Relaxed surfaces of CoPd5Ge3 (Amm2)

Miller indices refer to the conventional cell with roughly a = 3.5 Å, b = 11.4 Å, c = 6.6 Å. A slab's termination, or an adsorbate's site, needn't be the most stable one. Unless it was free, the lattice is the bulk crystal's, which may come from another functional.

A (010) slab (2 Co, 6 Ge and 10 Pd atoms, net moment 2.7 μB), relaxed in r2SCAN:
18
Lattice="3.5236 0 0 0 6.5103 0 0 0 24.3665" pbc="T T F"
Pd 1.762 1.717 7.329
Ge 0 0.003 7.439
Pd 0 4.085 7.782
Co 0 1.614 9.336
Ge 1.762 3.272 9.29
Pd 1.762 5.912 9.28
Pd 0 4.18 10.852
Ge 0 0.102 11.169
Pd 1.762 1.963 11.489
Pd 1.762 5.218 12.877
Ge 0 3.357 13.197
Pd 0 0.925 13.514
Co 0 4.869 15.03
Ge 1.762 0.017 15.077
Pd 1.762 2.657 15.087
Pd 0 0.83 16.584
Ge 0 3.258 16.927
Pd 1.762 4.972 17.037

A (102) slab (5 Co, 15 Ge and 25 Pd atoms, net moment 7.1 μB), relaxed in r2SCAN with the first 15 atoms held:
45
Lattice="7.4884 0 0 -1.3425 7.3671 0 0 0 24.9756" pbc="T T F"
Pd 5.922 3.714 10.515
Pd 2.593 6.492 10.515
Ge 5.783 0.885 10.663
Ge -0.166 5.848 10.663
Ge 2.017 2.418 11.922
Co 3.558 4.265 11.93
Pd 5.327 6.385 12.322
Pd 7.109 1.926 12.447
Pd 0.62 7.339 12.447
Pd 4.264 1.727 12.906
Pd 0.935 4.505 12.906
Ge 5.664 3.86 13.054
Ge 2.782 6.264 13.054
Ge 0.359 0.43 14.313
Co 1.9 2.278 14.321
Ge 5.491 6.582 7.086
Co 0.824 0.988 7.345
Pd 2.561 3.07 7.684
Pd 5.339 4.159 7.697
Pd 3.135 5.998 7.697
Ge 3.093 0.624 7.999
Ge 0.06 3.155 7.999
Pd 5.749 1.269 8.206
Pd 0.218 5.884 8.206
Ge 3.664 4.392 9.521
Co 5.226 6.264 9.515
Pd 0.812 0.974 9.98
Pd 3.617 1.921 10.068
Pd 1.241 3.903 10.068
Pd 3.608 4.325 14.611
Pd 6.366 5.361 14.892
Pd 4.133 7.224 14.892
Pd 6.76 2.531 15.156
Pd 1.279 7.104 15.156
Ge 4.052 1.877 15.499
Ge 1.12 4.323 15.499
Co 0.436 0.523 16.724
Pd 4.984 3.648 17.026
Pd 2.695 5.557 17.026
Pd 2.198 2.635 17.088
Ge 5.088 6.099 17.158
Pd 5.154 0.843 17.532
Pd -0.094 5.221 17.532
Ge 2.623 0.13 17.685
Ge -0.342 2.604 17.685

A (131) slab (5 Co, 15 Ge and 25 Pd atoms, net moment 8.6 μB), relaxed in r2SCAN with the first 14 atoms held:
45
Lattice="7.4027 0 0 1.1856 7.394 0 0 0 25.1822" pbc="T T F"
Pd 4.464 3.271 10.721
Ge 6.105 1.384 10.812
Ge 8.053 4.765 12.011
Ge 3.513 7.292 11.96
Pd 2.044 2.521 12.219
Pd 5.606 5.419 12.355
Pd 4.464 0.898 12.638
Co 6.707 2.848 12.624
Pd 7.283 0.098 12.671
Pd 2.787 5.219 13.131
Ge 4.428 3.332 13.222
Ge 0.65 1.846 14.37
Ge 6.375 6.713 14.42
Pd 7.77 4.469 14.629
Ge 3.662 1.116 7.342
Ge 6.641 3.696 7.336
Pd 1.289 1.785 7.543
Pd 6.284 6.178 7.522
Pd 4.174 3.796 7.874
Pd 1.429 4.629 7.887
Co 3.615 6.498 7.95
Ge 1.267 7.032 7.981
Pd 5.899 1.527 8.282
Ge 2.337 2.913 9.516
Ge 5.153 5.399 9.606
Pd 3.713 0.58 9.92
Pd 7.295 3.439 9.986
Co 0.985 0.862 10.086
Pd 7.394 6.36 10.174
Pd 2.709 5.556 10.276
Pd 3.956 7.367 14.883
Pd 2.812 2.795 15.045
Co 5.055 4.784 15.045
Pd 5.664 2.101 15.079
Pd 8.505 7.137 15.495
Ge 2.732 5.245 15.626
Pd 0.842 1.956 16.963
Ge 6.357 3.849 16.953
Pd 5.979 6.45 16.961
Ge 3.278 1.382 17.123
Pd 3.918 4.005 17.397
Pd 1.132 4.867 17.448
Co 3.244 6.704 17.48
Pd 5.557 1.681 17.842
Ge 8.298 7.254 18.019

A (011) slab (2 Co, 6 Ge and 10 Pd atoms, net moment 2.7 μB), relaxed in r2SCAN with the first 7 atoms held:
18
Lattice="3.5236 0 0 0 6.6076 0 0 0 24.1083" pbc="T T F"
Pd 1.762 1.51 10.49
Ge 0 3.454 10.864
Pd 0 5.905 11.303
Ge 1.762 0.175 12.848
Pd 0 1.952 12.806
Pd 1.762 4.236 12.946
Co 0 5.976 14.274
Ge 1.762 3.281 7.143
Pd 0 5.02 7.204
Pd 1.762 0.818 7.445
Co 0 2.559 8.595
Ge 0 0.126 8.995
Pd 1.762 4.547 9.422
Ge 0 3.586 14.683
Pd 1.762 1.313 15.113
Pd 1.762 5.005 16.093
Ge 0 0.224 16.59
Pd 0 2.702 16.86

A (140) slab (10 Co, 30 Ge and 50 Pd atoms, net moment 15.8 μB), relaxed in r2SCAN with the first 28 atoms held:
90
Lattice="6.5103 0 0 0 18.1909 0 0 0 25.4181" pbc="T T F"
Ge 3.205 1.544 10.821
Ge 6.46 10.639 10.821
Pd 1.377 8.196 11.029
Pd 4.632 17.291 11.029
Co 1.675 5.46 11.595
Co 4.93 14.556 11.595
Pd 1.377 2.724 12.161
Pd 4.632 11.82 12.161
Ge 6.46 0.281 12.369
Ge 3.205 9.377 12.369
Pd 2.38 0.059 12.641
Pd 5.635 9.154 12.641
Ge 0.037 6.825 12.709
Pd 3.837 6.825 12.709
Pd 0.582 15.921 12.709
Ge 3.292 15.921 12.709
Pd 5.635 4.496 12.777
Pd 2.38 13.591 12.777
Ge 3.205 4.274 13.049
Ge 6.46 13.369 13.049
Pd 4.632 1.831 13.257
Pd 1.377 10.926 13.257
Co 1.675 8.19 13.823
Co 4.93 17.286 13.823
Pd 1.377 5.455 14.389
Pd 4.632 14.55 14.389
Ge 6.46 3.011 14.597
Ge 3.205 12.107 14.597
Co 1.823 18.128 7.73
Ge 6.493 12.875 7.949
Ge 3.227 3.897 7.96
Pd 1.019 15.276 7.968
Ge 3.296 16.248 8.048
Ge 6.349 1.326 8.085
Pd 4.36 6.216 8.056
Pd 5.685 3.699 8.211
Ge 3.238 10.414 8.16
Pd 2.43 12.752 8.203
Pd 2.33 8.163 8.336
Pd 5.515 17.242 8.308
Pd 3.818 1.433 8.35
Ge 6.457 7.7 8.375
Pd 0.591 10.394 8.413
Pd 1.476 5.441 8.836
Pd 4.799 14.449 8.849
Co 1.599 2.586 9.234
Co 4.883 11.734 9.307
Pd 4.748 9.007 9.691
Ge 6.482 15.794 10.15
Pd 1.16 18.08 10.136
Ge 3.237 6.745 10.176
Ge 0.068 4.072 10.441
Pd 5.708 6.402 10.439
Pd 2.466 15.504 10.384
Pd 5.646 1.777 10.548
Pd 3.825 4.048 10.537
Ge 3.309 13.15 10.452
Pd 0.593 13.152 10.528
Pd 2.441 10.803 10.556
Pd 0.57 0.507 14.881
Pd 2.391 2.778 14.87
Pd 3.848 9.594 14.891
Pd 5.697 11.943 14.863
Ge 3.323 0.483 14.977
Pd 5.722 7.242 15.034
Ge 0.054 9.596 14.967
Pd 2.453 16.344 14.979
Ge 6.492 16.001 15.242
Pd 4.415 4.666 15.282
Ge 3.227 6.952 15.268
Pd 1.493 13.739 15.727
Co 1.628 11.012 16.112
Co 4.854 1.969 16.184
Pd 1.544 8.297 16.569
Pd 4.732 17.305 16.582
Pd 3.846 12.352 17.005
Ge 3.202 15.046 17.043
Pd 0.563 3.122 17.068
Pd 2.259 5.504 17.11
Pd 5.585 14.582 17.082
Pd 2.43 0.856 17.207
Pd 5.685 9.994 17.215
Ge 3.094 3.229 17.333
Ge 6.493 12.332 17.258
Ge 0.041 6.498 17.37
Pd 4.274 7.47 17.45
Pd 1.105 16.53 17.363
Ge 6.482 0.658 17.458
Ge 3.238 9.871 17.47
Co 5.078 4.618 17.688

A (122) slab (5 Co, 15 Ge and 25 Pd atoms, net moment 8 μB), relaxed in r2SCAN with the first 16 atoms held:
45
Lattice="6.6076 0 0 -3.2072 9.0422 0 0 0 24.618" pbc="T T F"
Pd 4.103 2.891 10.384
Ge 3.225 0.549 10.485
Co 0.825 7.325 10.492
Pd 5.772 0.488 10.561
Ge 3.212 7.07 10.809
Pd 1.89 4.773 10.855
Pd 1.449 1.949 11.556
Pd -1.209 8.192 12.226
Ge -0.054 5.912 12.25
Pd 4.103 5.637 12.592
Co 4.032 1.029 12.7
Ge 3.225 3.295 12.693
Pd -0.835 3.234 12.769
Ge -0.188 0.774 13.017
Pd 1.89 7.519 13.062
Pd 1.449 4.695 13.763
Pd -1.64 5.415 7.344
Pd 5.468 2.709 7.935
Ge -0.072 0.476 7.963
Ge 0.135 6.841 8.144
Pd 4.116 0.132 8.237
Co 0.795 4.526 8.274
Ge 3.192 4.109 8.368
Pd 2.593 6.636 8.444
Pd 1.809 1.988 8.71
Pd -1.702 8.178 9.289
Ge -0.053 3.183 10.097
Pd -1.143 5.466 10.06
Pd 2.076 1.902 14.484
Ge 0.036 8.671 14.482
Pd -2.522 8.427 14.765
Co 4.028 3.798 14.87
Pd -0.785 6.127 14.861
Ge 3.23 6.075 14.905
Ge -0.153 3.521 15.212
Pd 5.035 1.287 15.522
Pd 1.595 7.509 16.111
Pd 2.028 4.746 16.675
Ge 3.166 2.441 16.822
Pd -0.729 8.93 16.883
Pd 0.726 2.19 17.028
Co 4.118 6.618 17.07
Pd 5.073 4.139 17.177
Ge 3.359 8.941 17.153
Ge -0.102 6.247 17.359
